Relaxed structures from a DFT study of EtCpH adsorbed on Mo(110)

They can include metastable forms and reference structures, such as a clean host or a free molecule. Learned potentials proposed many of the starting structures, and made any amorphous part.

A slab (C7H10Mo64), relaxed in rev-vdW-DF2 with the first 32 atoms held:
81
Lattice="10.9074 0 0 -3.6358 10.2836 0 0 0 25" pbc="T T F"
Mo 0 0 6
Mo 2.727 0 6
Mo 5.454 0 6
Mo 8.181 0 6
Mo -0.909 2.571 6
Mo 1.818 2.571 6
Mo 4.545 2.571 6
Mo 7.272 2.571 6
Mo -1.818 5.142 6
Mo 0.909 5.142 6
Mo 3.636 5.142 6
Mo 6.363 5.142 6
Mo -2.727 7.713 6
Mo 0 7.713 6
Mo 2.727 7.713 6
Mo 5.454 7.713 6
Mo 0.909 1.285 8.226
Mo 3.636 1.285 8.226
Mo 6.363 1.285 8.226
Mo 9.089 1.285 8.226
Mo 0 3.856 8.226
Mo 2.727 3.856 8.226
Mo 5.454 3.856 8.226
Mo 8.181 3.856 8.226
Mo -0.909 6.427 8.226
Mo 1.818 6.427 8.226
Mo 4.545 6.427 8.226
Mo 7.272 6.427 8.226
Mo -1.818 8.998 8.226
Mo 0.909 8.998 8.226
Mo 3.636 8.998 8.226
Mo 6.363 8.998 8.226
Mo 4.556 2.592 10.437
Mo 8.164 7.69 10.431
Mo 5.449 0.007 10.464
Mo 8.185 0 10.451
Mo -0.894 2.562 10.465
Mo 1.835 2.561 10.487
Mo 7.279 2.569 10.464
Mo -1.81 5.137 10.464
Mo 0.914 5.135 10.451
Mo 6.366 5.142 10.465
Mo 3.631 5.151 10.468
Mo -0.005 7.709 10.453
Mo 2.705 7.728 10.477
Mo 5.444 7.715 10.472
Mo -3.627 10.279 10.47
Mo -0.904 10.279 10.464
Mo 6.398 1.288 12.58
Mo 9.096 1.278 12.604
Mo -0.002 3.857 12.598
Mo 2.72 3.898 12.622
Mo 5.471 3.873 12.577
Mo 8.185 3.855 12.604
Mo -0.891 6.403 12.58
Mo 1.802 6.446 12.586
Mo 4.558 6.427 12.609
Mo 7.266 6.423 12.582
Mo -1.83 8.989 12.606
Mo 3.627 9.015 12.597
Mo 6.324 8.996 12.602
Mo 0.876 1.303 12.677
Mo 3.664 1.312 12.663
Mo 0.852 9.038 12.743
C 3.903 0.027 14.675
H 0.851 1.533 14.738
C -0.651 9.146 14.66
C -2.046 9.668 14.713
C 3.098 1.282 14.82
H 3.085 4.226 14.827
C 1.673 0.84 15.14
H -0.393 8.24 15.217
H -2.776 9.05 15.245
H 1.213 10.247 15.225
H 4.731 2.508 15.524
C 3.668 2.329 15.764
C 2.915 3.65 15.773
H 1.83 3.525 15.906
H 1.454 0.946 16.227
H 3.284 4.325 16.56
H 3.643 1.906 16.792

A slab (C7H10Mo64), relaxed in rev-vdW-DF2 with the first 32 atoms held:
81
Lattice="10.9074 0 0 -3.6358 10.2836 0 0 0 25" pbc="T T F"
Mo 0 0 6
Mo 2.727 0 6
Mo 5.454 0 6
Mo 8.181 0 6
Mo -0.909 2.571 6
Mo 1.818 2.571 6
Mo 4.545 2.571 6
Mo 7.272 2.571 6
Mo -1.818 5.142 6
Mo 0.909 5.142 6
Mo 3.636 5.142 6
Mo 6.363 5.142 6
Mo -2.727 7.713 6
Mo 0 7.713 6
Mo 2.727 7.713 6
Mo 5.454 7.713 6
Mo 0.909 1.285 8.226
Mo 3.636 1.285 8.226
Mo 6.363 1.285 8.226
Mo 9.089 1.285 8.226
Mo 0 3.856 8.226
Mo 2.727 3.856 8.226
Mo 5.454 3.856 8.226
Mo 8.181 3.856 8.226
Mo -0.909 6.427 8.226
Mo 1.818 6.427 8.226
Mo 4.545 6.427 8.226
Mo 7.272 6.427 8.226
Mo -1.818 8.998 8.226
Mo 0.909 8.998 8.226
Mo 3.636 8.998 8.226
Mo 6.363 8.998 8.226
Mo 2.747 0.009 10.449
Mo -0.903 2.566 10.454
Mo 1.817 2.575 10.457
Mo 4.546 2.576 10.468
Mo 7.273 2.565 10.471
Mo 0.899 5.149 10.464
Mo 3.637 5.147 10.457
Mo 6.344 5.128 10.451
Mo 9.086 5.141 10.465
Mo -0.013 7.722 10.483
Mo 2.721 7.719 10.468
Mo 5.456 7.707 10.463
Mo 8.178 7.691 10.454
Mo -3.624 10.27 10.466
Mo 1.824 10.279 10.473
Mo 4.549 10.276 10.459
Mo 0.901 1.323 12.608
Mo 3.651 1.331 12.576
Mo 6.371 1.285 12.599
Mo 9.109 1.268 12.605
Mo -0.003 3.834 12.602
Mo 8.184 3.809 12.586
Mo 2.728 3.874 12.606
Mo 5.461 3.877 12.602
Mo 1.844 6.408 12.575
Mo 4.566 6.433 12.602
Mo 7.293 6.428 12.62
Mo 3.664 8.994 12.598
Mo 6.357 9.021 12.628
Mo -0.927 6.376 12.702
Mo 0.926 9 12.678
Mo -1.783 9.077 12.667
C 7.832 8.256 14.499
H -0.229 6.357 14.587
C 8.425 6.859 14.569
H 1.44 9.081 14.669
C -0.749 8.536 14.795
C -2.025 9.225 14.839
H 6.822 8.442 14.918
C -1.044 7.062 15.038
H 3.64 0.941 15.207
H 7.875 6.107 15.155
H -2.224 10.168 15.348
C 0.525 9.104 15.37
C 4.059 0.229 15.943
H -0.916 6.778 16.104
H 0.897 8.405 16.143
H 5.049 0.607 16.232
H 3.403 0.244 16.828

A slab (C7H10Mo64), relaxed in rev-vdW-DF2 with the first 32 atoms held:
81
Lattice="10.9074 0 0 -3.6358 10.2836 0 0 0 25" pbc="T T F"
Mo 0 0 6
Mo 2.727 0 6
Mo 5.454 0 6
Mo 8.181 0 6
Mo -0.909 2.571 6
Mo 1.818 2.571 6
Mo 4.545 2.571 6
Mo 7.272 2.571 6
Mo -1.818 5.142 6
Mo 0.909 5.142 6
Mo 3.636 5.142 6
Mo 6.363 5.142 6
Mo -2.727 7.713 6
Mo 0 7.713 6
Mo 2.727 7.713 6
Mo 5.454 7.713 6
Mo 0.909 1.285 8.226
Mo 3.636 1.285 8.226
Mo 6.363 1.285 8.226
Mo 9.089 1.285 8.226
Mo 0 3.856 8.226
Mo 2.727 3.856 8.226
Mo 5.454 3.856 8.226
Mo 8.181 3.856 8.226
Mo -0.909 6.427 8.226
Mo 1.818 6.427 8.226
Mo 4.545 6.427 8.226
Mo 7.272 6.427 8.226
Mo -1.818 8.998 8.226
Mo 0.909 8.998 8.226
Mo 3.636 8.998 8.226
Mo 6.363 8.998 8.226
Mo 8.201 0.008 10.448
Mo 0.89 5.129 10.45
Mo -0.909 2.576 10.468
Mo 1.819 2.565 10.472
Mo 4.551 2.566 10.454
Mo 7.271 2.576 10.456
Mo -1.817 5.147 10.457
Mo 3.632 5.142 10.465
Mo 6.352 5.15 10.465
Mo 0.002 7.707 10.463
Mo 2.725 7.691 10.453
Mo 5.44 7.723 10.483
Mo 8.175 7.72 10.468
Mo -3.628 10.28 10.472
Mo -0.904 10.277 10.46
Mo 1.831 10.269 10.467
Mo 0.911 1.286 12.601
Mo 3.655 1.269 12.604
Mo 6.359 1.323 12.609
Mo 9.104 1.335 12.571
Mo 2.729 3.809 12.586
Mo 5.451 3.833 12.602
Mo 0.005 3.877 12.604
Mo 8.182 3.874 12.609
Mo -0.888 6.433 12.603
Mo 1.836 6.428 12.618
Mo 7.297 6.408 12.575
Mo -1.787 8.994 12.597
Mo 0.906 9.023 12.63
Mo 4.522 6.376 12.704
Mo 6.382 9.002 12.679
Mo 3.669 9.075 12.672
C 2.387 8.261 14.506
H 5.202 6.302 14.584
C 2.958 6.854 14.569
H 6.91 9.01 14.637
C 4.72 8.495 14.793
C 3.456 9.208 14.847
H 1.38 8.458 14.927
C 4.402 7.026 15.037
H 2.396 6.108 15.151
C 5.99 9.093 15.332
H 3.293 10.153 15.369
H 5.853 10.176 15.48
H 4.519 6.725 16.097
H 6.809 7.385 16.427
C 6.528 8.433 16.607
H 7.425 8.964 16.955
H 5.773 8.464 17.407

A slab (C7H10Mo64), relaxed in rev-vdW-DF2 with the first 32 atoms held:
81
Lattice="10.9074 0 0 -3.6358 10.2836 0 0 0 25" pbc="T T F"
Mo 0 0 6
Mo 2.727 0 6
Mo 5.454 0 6
Mo 8.181 0 6
Mo -0.909 2.571 6
Mo 1.818 2.571 6
Mo 4.545 2.571 6
Mo 7.272 2.571 6
Mo -1.818 5.142 6
Mo 0.909 5.142 6
Mo 3.636 5.142 6
Mo 6.363 5.142 6
Mo -2.727 7.713 6
Mo 0 7.713 6
Mo 2.727 7.713 6
Mo 5.454 7.713 6
Mo 0.909 1.285 8.226
Mo 3.636 1.285 8.226
Mo 6.363 1.285 8.226
Mo 9.089 1.285 8.226
Mo 0 3.856 8.226
Mo 2.727 3.856 8.226
Mo 5.454 3.856 8.226
Mo 8.181 3.856 8.226
Mo -0.909 6.427 8.226
Mo 1.818 6.427 8.226
Mo 4.545 6.427 8.226
Mo 7.272 6.427 8.226
Mo -1.818 8.998 8.226
Mo 0.909 8.998 8.226
Mo 3.636 8.998 8.226
Mo 6.363 8.998 8.226
Mo 0.017 0.009 10.442
Mo 1.819 2.573 10.471
Mo 4.549 2.568 10.47
Mo 7.275 2.566 10.455
Mo 9.996 2.574 10.456
Mo 0.911 5.146 10.458
Mo 3.623 5.13 10.451
Mo 6.356 5.143 10.474
Mo 9.08 5.146 10.463
Mo -0.004 7.719 10.466
Mo 2.729 7.707 10.468
Mo 5.449 7.69 10.453
Mo 8.174 7.717 10.482
Mo -0.897 10.282 10.47
Mo 1.818 10.279 10.456
Mo 4.552 10.274 10.462
Mo 0.924 1.324 12.571
Mo 3.638 1.265 12.607
Mo 6.373 1.262 12.594
Mo 9.085 1.311 12.612
Mo 5.454 3.825 12.607
Mo 8.195 3.83 12.595
Mo 0.005 3.871 12.61
Mo 2.728 3.879 12.593
Mo -0.889 6.408 12.583
Mo 1.844 6.426 12.596
Mo 0.905 8.988 12.613
Mo 3.609 9.017 12.618
Mo 6.404 9.069 12.639
Mo 7.279 6.365 12.692
Mo 4.598 6.463 12.656
Mo -1.808 8.978 12.654
C 5.067 8.217 14.501
H 7.891 6.304 14.621
C 5.635 6.813 14.677
C 7.398 8.508 14.667
C 6.121 9.215 14.775
H 5.126 3.898 14.9
H 4.066 8.435 14.929
C 7.114 7.057 15.037
H -2.608 8.977 15.099
H 5.939 10.13 15.341
H 3.826 5.912 15.464
C 4.907 5.927 15.691
C 5.419 4.499 15.796
H 6.513 4.441 15.895
H 7.276 6.86 16.118
H 4.963 3.971 16.647
H 5.005 6.418 16.684

A slab (C7H10Mo64), relaxed in rev-vdW-DF2 with the first 32 atoms held:
81
Lattice="10.9074 0 0 -3.6358 10.2836 0 0 0 25" pbc="T T F"
Mo 0 0 6
Mo 2.727 0 6
Mo 5.454 0 6
Mo 8.181 0 6
Mo -0.909 2.571 6
Mo 1.818 2.571 6
Mo 4.545 2.571 6
Mo 7.272 2.571 6
Mo -1.818 5.142 6
Mo 0.909 5.142 6
Mo 3.636 5.142 6
Mo 6.363 5.142 6
Mo -2.727 7.713 6
Mo 0 7.713 6
Mo 2.727 7.713 6
Mo 5.454 7.713 6
Mo 0.909 1.285 8.226
Mo 3.636 1.285 8.226
Mo 6.363 1.285 8.226
Mo 9.089 1.285 8.226
Mo 0 3.856 8.226
Mo 2.727 3.856 8.226
Mo 5.454 3.856 8.226
Mo 8.181 3.856 8.226
Mo -0.909 6.427 8.226
Mo 1.818 6.427 8.226
Mo 4.545 6.427 8.226
Mo 7.272 6.427 8.226
Mo -1.818 8.998 8.226
Mo 0.909 8.998 8.226
Mo 3.636 8.998 8.226
Mo 6.363 8.998 8.226
Mo 6.367 5.14 10.45
Mo 2.732 7.721 10.447
Mo -0.907 10.281 10.446
Mo 5.452 0 10.463
Mo 8.181 0.002 10.47
Mo 10.905 0 10.46
Mo 1.809 2.574 10.459
Mo 4.533 2.579 10.468
Mo 7.271 2.572 10.468
Mo 9.995 2.566 10.462
Mo -1.8 5.128 10.474
Mo 0.9 5.135 10.48
Mo 3.636 5.157 10.459
Mo -2.718 7.704 10.453
Mo 0.016 7.699 10.47
Mo 5.454 7.71 10.465
Mo 0.92 1.242 12.581
Mo 3.637 1.272 12.591
Mo 6.378 1.281 12.62
Mo 9.076 1.265 12.609
Mo 5.452 3.844 12.594
Mo 8.147 3.832 12.58
Mo 4.57 6.431 12.576
Mo 7.261 6.406 12.572
Mo -1.821 9.024 12.566
Mo 0.926 9.039 12.585
Mo 3.641 9.007 12.601
Mo 6.359 8.997 12.608
Mo -0.006 3.785 12.685
Mo 2.723 3.846 12.684
Mo -0.912 6.443 12.687
Mo 1.846 6.457 12.704
H -1.705 7.096 14.364
H -0.696 3.763 14.58
C 1.598 3.925 14.685
C 2.417 5.168 14.729
C 0.155 5.848 14.756
C 1.54 6.322 14.874
C 0.185 4.356 15.044
H 1.976 3.039 15.204
H 3.415 5.175 15.169
C -1.011 6.645 15.229
H 1.831 7.199 15.451
H -0.044 8.573 15.552
H -1.74 5.981 15.721
H -0.026 4.14 16.113
C -0.708 7.873 16.084
H -1.635 8.417 16.318
H -0.223 7.575 17.026
